Relaxed surfaces of Cd4Te3Se (P-43m)

Miller indices refer to the conventional cell with roughly a = 6.5 Å. A slab's termination, or an adsorbate's site, needn't be the most stable one. Unless it was free, the lattice is the bulk crystal's, which may come from another functional.

A (110) slab (12 Cd, 3 Se and 9 Te atoms), relaxed in r2SCAN+rVV10 with the first 8 atoms held:
24
Lattice="6.3473 0 0 0 8.9764 0 0 0 25.6812" pbc="T T F"
Se 0 0 11.678
Cd 4.817 2.163 11.678
Te 0 4.488 11.678
Cd 4.817 6.813 11.678
Cd 1.53 0 13.842
Te 3.174 2.244 13.922
Te 3.174 6.732 13.922
Cd 1.53 4.488 14.003
Te 0.175 0 6.819
Se 0.134 4.488 7.018
Cd 5.235 2.304 7.626
Cd 5.235 6.672 7.626
Cd 1.496 4.488 9.267
Cd 1.373 0 9.355
Te 3.137 2.21 9.421
Te 3.137 6.766 9.421
Se 6.268 4.488 16.122
Te 6.295 0 16.162
Cd 4.689 2.324 16.338
Cd 4.689 6.652 16.338
Cd 1.86 4.488 17.839
Cd 2.075 0 17.924
Te 3.296 2.318 18.762
Te 3.296 6.659 18.762

A (210) slab (32 Cd, 8 Se and 24 Te atoms), relaxed in r2SCAN+rVV10:
64
Lattice="12.6946 0 0 0 14.193 0 0 0 25.7344" pbc="T T F"
Te 3.044 1.161 6.717
Se 12.206 8.11 7.051
Cd 2.109 3.197 8.167
Te 9.704 5.64 8.171
Cd 11.739 10.267 8.227
Te 6.63 12.934 8.239
Te 3.39 5.649 8.256
Te 0.258 12.741 8.272
Cd 1.313 7.418 8.671
Cd 4.699 0.776 8.807
Cd 4.529 11.489 8.926
Cd 7.761 4.069 9.088
Cd 11.645 0.484 9.658
Cd 8.485 7.552 9.747
Se 0.057 2.857 9.926
Te 2.866 9.73 10.027
Te 9.49 10.081 9.998
Se 5.994 2.742 10.242
Cd 11.191 4.951 10.538
Cd 4.487 5.009 10.702
Cd 7.688 12.157 10.72
Cd 1.352 12.05 10.784
Te 0.022 7.181 11.287
Te 3.219 14.144 11.269
Te 9.488 0.067 11.374
Te 6.322 7.081 11.449
Cd 1.536 2.095 12.013
Cd 4.682 9.308 12.143
Cd 7.74 2.154 12.196
Cd 11.051 9.286 12.204
Te 9.466 4.302 12.714
Se 6.248 11.351 12.808
Se 12.595 11.358 12.927
Te 3.119 4.213 13.021
Cd 1.392 6.362 13.539
Cd 4.704 13.423 13.53
Cd 11.03 13.401 13.592
Cd 7.883 6.42 13.722
Te 12.669 1.435 14.285
Te 6.369 1.335 14.447
Te 3.141 8.449 14.361
Te 9.566 8.565 14.466
Cd 10.834 3.507 15.032
Cd 1.34 10.552 15.014
Cd 7.699 10.659 14.951
Cd 4.844 3.564 15.196
Se 12.342 5.774 15.492
Te 3.142 12.628 15.736
Te 9.214 12.979 15.707
Se 6.404 5.659 15.808
Cd 2.137 0.964 15.987
Cd 5.297 8.032 16.077
Cd 1.414 4.447 16.646
Cd 10.877 11.22 16.808
Cd 11.047 7.74 16.927
Cd 7.66 1.098 17.064
Te 9.738 2.867 17.479
Te 0.282 9.775 17.495
Te 6.606 9.968 17.463
Cd 5.392 12.442 17.507
Te 3.357 2.876 17.563
Cd 8.456 5.319 17.567
Se 5.858 0.406 18.683
Te 9.392 7.355 19.017

A (100) slab (8 Cd, 2 Se and 6 Te atoms), relaxed in r2SCAN+rVV10 with the first 6 atoms held:
16
Lattice="6.3473 0 0 0 6.3473 0 0 0 27.0746" pbc="T T F"
Te 3.174 0 11.893
Te 0 3.174 11.893
Cd 4.817 1.53 13.537
Cd 1.53 4.817 13.537
Se 0 0 15.067
Te 3.174 3.174 15.067
Te 3.395 2.953 8.424
Cd 1.535 4.812 8.491
Se 6.151 0.196 8.72
Cd 1.587 1.591 10.185
Cd 4.756 4.76 10.185
Cd 1.512 1.524 16.661
Cd 4.823 4.835 16.661
Te 0.267 3.44 18.386
Te 2.908 6.08 18.386
Cd 4.69 1.657 18.49

A (100) slab (8 Cd, 2 Se and 6 Te atoms), relaxed in r2SCAN+rVV10:
16
Lattice="6.3473 0 0 0 6.3473 0 0 0 27.0746" pbc="T T F"
Te 3.174 0 6.713
Cd 4.485 1.056 8.789
Cd 1.863 5.291 8.789
Te 3.174 3.174 10.185
Se 0 0 10.353
Cd 1.514 1.635 11.856
Cd 4.834 4.712 11.856
Te 3.174 0 13.453
Te 0 3.174 13.622
Cd 4.712 1.514 15.219
Cd 1.635 4.834 15.219
Se 0 0 16.722
Te 3.174 3.174 16.889
Cd 1.056 1.863 18.285
Cd 5.291 4.485 18.285
Te 0 3.174 20.361

A (110) slab (20 Cd, 5 Se and 15 Te atoms), relaxed in r2SCAN+rVV10 with the first 16 atoms held:
40
Lattice="6.3473 0 0 0 8.9764 0 0 0 34.6576" pbc="T T F"
Cd 1.53 0 13.842
Te 3.174 2.244 13.922
Te 3.174 6.732 13.922
Cd 1.53 4.488 14.003
Te 0 0 16.166
Cd 4.817 2.325 16.166
Se 0 4.488 16.166
Cd 4.817 6.652 16.166
Cd 1.53 4.488 18.33
Te 3.174 2.244 18.411
Te 3.174 6.732 18.411
Cd 1.53 0 18.491
Se 0 0 20.655
Cd 4.817 2.163 20.655
Te 0 4.488 20.655
Cd 4.817 6.813 20.655
Te 0.221 0 6.749
Se 0.153 4.488 6.968
Cd 5.274 2.291 7.58
Cd 5.274 6.685 7.58
Cd 1.534 4.488 9.203
Cd 1.419 0 9.282
Te 3.174 2.212 9.371
Te 3.174 6.764 9.371
Se 0.041 0 11.601
Te 0.042 4.488 11.615
Cd 4.818 2.159 11.654
Cd 4.818 6.817 11.654
Cd 1.527 0 22.828
Cd 1.596 4.488 22.946
Te 3.248 2.223 23.003
Te 3.248 6.753 23.003
Se 0.008 4.488 25.112
Te 0.023 0 25.202
Cd 4.788 2.335 25.408
Cd 4.788 6.641 25.408
Cd 1.938 4.488 26.841
Cd 2.17 0 26.941
Te 3.36 2.324 27.807
Te 3.36 6.652 27.807
